Relaxed crystal structures

LaCu3S3 (R-3), relaxed in r2SCAN:
{"group": "R-3", "cell": {"a": 6.753, "c": 20.017}, "sites": [["La", "6c", 0, 0, 0.1665], ["Cu", "18f", -0.0002, 0.3397, 0.6244], ["S", "18f", 0.0004, 0.3307, 0.4106]]}

NdAg3Te3 (R-3), relaxed in r2SCAN:
{"group": "R-3", "cell": {"a": 7.906, "c": 22.242}, "sites": [["Ag", "18f", 0.0038, 0.3614, 0.1277], ["Nd", "6c", 0, 0, 0.3343], ["Te", "18f", 0.0024, 0.3194, 0.9233]]}

Li3YS3 (R-3), relaxed in r2SCAN:
{"group": "R-3", "cell": {"a": 6.966, "c": 19.305}, "sites": [["Li", "18f", 0.0102, 0.3044, 0.1215], ["Y", "6c", 0, 0, 0.3336], ["S", "18f", 0.0042, 0.3658, 0.9164]]}

SmAg3Se3 (R-3), relaxed in r2SCAN:
{"group": "R-3", "cell": {"a": 7.482, "c": 20.984}, "sites": [["Ag", "18f", 0.0042, 0.347, 0.3724], ["Sm", "6c", 0, 0, 0.1667], ["Se", "18f", 0.0005, 0.6671, 0.4257]]}

YCu3Se3 (R-3), relaxed in r2SCAN:
{"group": "R-3", "cell": {"a": 6.95, "c": 19.821}, "sites": [["Y", "6c", 0, 0, 0.1663], ["Cu", "18f", 0.004, 0.3537, 0.6257], ["Se", "18f", 0.0018, 0.3246, 0.4175]]}

ErCu3S3 (R-3), relaxed in r2SCAN:
{"group": "R-3", "cell": {"a": 6.634, "c": 18.936}, "sites": [["Er", "6c", 0, 0, 0.1664], ["Cu", "18f", 0.0001, 0.3383, 0.6234], ["S", "18f", -0.001, 0.3333, 0.0835]]}
